Relaxed structures: Cmc21 MoP2(010) on Pnnm PtO2(110)

4 cells of MoP2(010) on 3 of PtO2(110), with [100] along [001]; the film is strained by +0.0% and −4.1% in the plane and +1.0% along its normal. The learned potential PET-MAD placed the film on the substrate, for up to three pairs of terminations. DFT then relaxed up to 6 Å on each side of the interface, with the rest of the substrate held and the rest of the film rigid, and the same atoms of each slab alone.

The interface (24 Mo, 84 O, 48 P and 42 Pt atoms), relaxed in r2SCAN+rVV10:
198
Lattice="3.1543 0 0 0 19.1477 0 0 0 51.84" pbc="T T F"
O 3.151 3.169 6.52
O 3.151 9.551 6.52
O 3.151 15.934 6.52
O 1.576 5.237 7.441
O 1.576 11.62 7.441
O 1.576 18.003 7.441
Pt 3.151 0.066 7.716
O 1.574 1.287 7.726
Pt 1.574 3.268 7.718
Pt 3.151 6.449 7.716
O 1.574 7.67 7.726
Pt 1.574 9.65 7.718
Pt 3.151 12.831 7.716
O 1.574 14.053 7.726
Pt 1.574 16.033 7.718
O 3.152 3.429 8.974
O 3.152 9.812 8.974
O 3.152 16.194 8.974
O 0 6.037 9.712
O 0 12.42 9.712
O 0 18.802 9.712
O 1.577 1.908 10.607
O 1.577 8.29 10.607
O 1.577 14.673 10.607
Pt 3.154 3.126 10.928
Pt 1.577 6.321 10.929
Pt 3.154 9.508 10.928
Pt 1.577 12.703 10.929
Pt 3.154 15.891 10.928
Pt 1.577 19.086 10.929
O 1.576 4.341 11.236
O 1.576 10.723 11.236
O 1.576 17.106 11.236
O 0 0.242 12.14
O 0 6.625 12.14
O 0 13.008 12.14
O 0 2.8 12.91
O 0 9.182 12.91
O 0 15.565 12.91
O 1.577 5.104 13.802
O 1.577 11.486 13.802
O 1.577 17.869 13.802
Pt 1.577 3.125 14.121
Pt 0 6.316 14.121
Pt 1.577 9.508 14.121
Pt 0 12.699 14.121
Pt 1.577 15.89 14.121
Pt 0 19.081 14.121
O 1.577 1.146 14.44
O 1.577 7.529 14.44
O 1.577 13.912 14.44
O 0 3.45 15.332
O 0 9.833 15.332
O 0 16.215 15.332
O 0 6.008 16.101
O 0 12.39 16.101
O 0 18.773 16.101
O 1.577 1.929 16.993
O 1.577 8.312 16.993
O 1.577 14.694 16.993
Pt 0 3.142 17.312
Pt 1.577 6.333 17.312
Pt 0 9.524 17.312
Pt 1.577 12.715 17.312
Pt 0 15.907 17.312
Pt 1.577 19.098 17.312
O 1.577 4.354 17.631
O 1.577 10.737 17.631
O 1.577 17.119 17.631
O 0 0.276 18.523
O 0 6.658 18.523
O 0 13.041 18.523
O 0 2.833 19.292
O 0 9.216 19.292
O 0 15.598 19.292
O 1.577 5.137 20.184
O 1.577 11.519 20.184
O 1.577 17.902 20.184
Pt 1.577 3.158 20.503
Pt 0 6.349 20.503
Pt 1.577 9.541 20.503
Pt 0 12.732 20.503
Pt 1.577 15.923 20.503
Pt 0 19.115 20.503
O 1.577 1.179 20.822
O 1.577 7.562 20.822
O 1.577 13.945 20.822
O 0 3.483 21.714
O 0 9.866 21.714
O 0 16.248 21.714
O 0 6.041 22.483
O 0 12.423 22.483
O 0 18.806 22.483
O 1.577 1.923 23.413
O 1.577 8.308 23.398
O 1.577 14.749 23.352
Pt 0 3.15 23.681
Pt 1.577 6.331 23.716
Pt 3.154 9.528 23.668
Pt 1.577 12.784 23.655
Pt 0 15.948 23.684
Pt 1.577 19.085 23.716
O 1.577 10.762 23.911
O 1.577 4.358 24.002
O 1.577 17.136 24.018
O 0 13.178 24.839
O 0 0.006 24.959
O 0 6.563 24.953
O 3.154 2.867 25.635
O 0.001 9.097 25.641
O 0 16.019 25.695
O 1.577 11.383 26.342
O 1.578 1.124 26.731
O 1.577 5.06 26.669
Pt 1.577 3.093 26.849
Pt 1.578 9.462 26.825
Pt 3.154 12.534 26.812
Pt 1.578 15.774 26.883
Pt 0 6.231 27.074
Pt 0.001 19.1 27.088
O 1.577 13.754 27.16
O 1.578 17.807 27.349
O 1.577 7.513 27.419
O 3.153 3.149 28.114
O 0.001 9.873 28.11
O 0.001 15.563 28.142
P 0 11.418 28.805
P 0.001 0.773 29.287
P 0.002 5.926 29.373
P 0.001 15.34 29.718
Mo 1.579 2.256 30.51
P 0.002 4.189 30.746
Mo 1.579 7.187 30.726
Mo 1.577 11.606 30.659
P 0 13.459 30.76
P 0.001 18.457 30.843
P 0.003 9.124 30.884
Mo 1.578 16.615 30.923
P 0.002 1.789 32.354
P 0.002 6.563 32.463
P 0.001 11.266 32.604
P 0.001 15.995 32.625
Mo 1.579 4.684 32.651
Mo 1.578 14.132 32.711
Mo 1.579 19.064 32.682
Mo 1.579 9.469 32.772
P 0.002 3.248 33.918
P 0.002 8.004 34.019
P 0.001 12.822 34.032
P 0.001 17.627 33.991
P 1.579 0.823 35.035
P 1.579 5.61 35.035
P 1.579 10.396 35.035
P 1.579 15.183 35.035
Mo 0.001 2.248 36.282
Mo 0.001 7.035 36.282
Mo 0.001 11.822 36.282
Mo 0.001 16.608 36.282
P 1.577 4.087 36.536
P 1.577 8.874 36.536
P 1.577 13.661 36.536
P 1.577 18.448 36.536
P 1.578 1.695 38.115
P 1.578 6.482 38.115
P 1.578 11.269 38.115
P 1.578 16.056 38.115
Mo 0 4.644 38.37
Mo 0 9.431 38.37
Mo 0 14.218 38.37
Mo 0 19.005 38.37
P 1.579 3.217 39.616
P 1.579 8.004 39.616
P 1.579 12.791 39.616
P 1.579 17.578 39.616
P 0.003 0.842 40.658
P 0.003 5.629 40.658
P 0.003 10.416 40.658
P 0.003 15.203 40.658
Mo 1.582 2.25 41.914
Mo 1.582 7.037 41.914
Mo 1.582 11.824 41.914
Mo 1.582 16.611 41.914
P 0.006 4.107 42.144
P 0.006 8.894 42.144
P 0.006 13.681 42.144
P 0.006 18.468 42.144
P 0.005 1.723 43.843
P 0.005 6.51 43.843
P 0.005 11.297 43.843
P 0.005 16.084 43.843
Mo 1.582 4.627 43.897
Mo 1.582 9.414 43.897
Mo 1.582 14.201 43.897
Mo 1.582 18.988 43.897
P 0.005 3.314 45.323
P 0.005 8.101 45.323
P 0.005 12.888 45.323
P 0.005 17.675 45.323

The strained slab of Cmc21 MoP2(010) alone (24 Mo and 48 P atoms), relaxed in r2SCAN+rVV10:
72
Lattice="3.1543 0 0 0 19.1477 0 0 0 30.24" pbc="T T F"
P 0 0.866 7.121
P 0 5.653 7.121
P 0 10.44 7.121
P 0 15.227 7.121
Mo 1.577 2.201 8.488
Mo 1.577 6.988 8.488
Mo 1.577 11.775 8.488
Mo 1.577 16.561 8.488
P 0 4.106 8.652
P 0 8.893 8.652
P 0 13.68 8.652
P 0 18.467 8.652
P 0 1.721 10.297
P 0 6.508 10.297
P 0 11.295 10.297
P 0 16.082 10.297
Mo 1.577 4.649 10.515
Mo 1.577 9.436 10.515
Mo 1.577 14.223 10.515
Mo 1.577 19.01 10.515
P 0 3.231 11.787
P 0 8.017 11.787
P 0 12.804 11.787
P 0 17.591 11.787
P 1.577 0.821 12.83
P 1.577 5.608 12.83
P 1.577 10.395 12.83
P 1.577 15.182 12.83
Mo 3.153 2.246 14.077
Mo 3.153 7.033 14.077
Mo 3.153 11.82 14.077
Mo 3.153 16.607 14.077
P 1.575 4.085 14.332
P 1.575 8.872 14.332
P 1.575 13.659 14.332
P 1.575 18.446 14.332
P 1.576 1.693 15.91
P 1.576 6.48 15.91
P 1.576 11.267 15.91
P 1.576 16.054 15.91
Mo 3.152 4.643 16.165
Mo 3.152 9.43 16.165
Mo 3.152 14.216 16.165
Mo 3.152 19.003 16.165
P 1.577 3.215 17.411
P 1.577 8.002 17.411
P 1.577 12.789 17.411
P 1.577 17.576 17.411
P 0.001 0.841 18.454
P 0.001 5.628 18.454
P 0.001 10.415 18.454
P 0.001 15.201 18.454
Mo 1.58 2.248 19.709
Mo 1.58 7.035 19.709
Mo 1.58 11.822 19.709
Mo 1.58 16.609 19.709
P 0.004 4.105 19.939
P 0.004 8.892 19.939
P 0.004 13.679 19.939
P 0.004 18.466 19.939
P 0.003 1.721 21.639
P 0.003 6.508 21.639
P 0.003 11.295 21.639
P 0.003 16.082 21.639
Mo 1.58 4.625 21.692
Mo 1.58 9.412 21.692
Mo 1.58 14.199 21.692
Mo 1.58 18.986 21.692
P 0.003 3.312 23.118
P 0.003 8.099 23.118
P 0.003 12.886 23.118
P 0.003 17.673 23.118
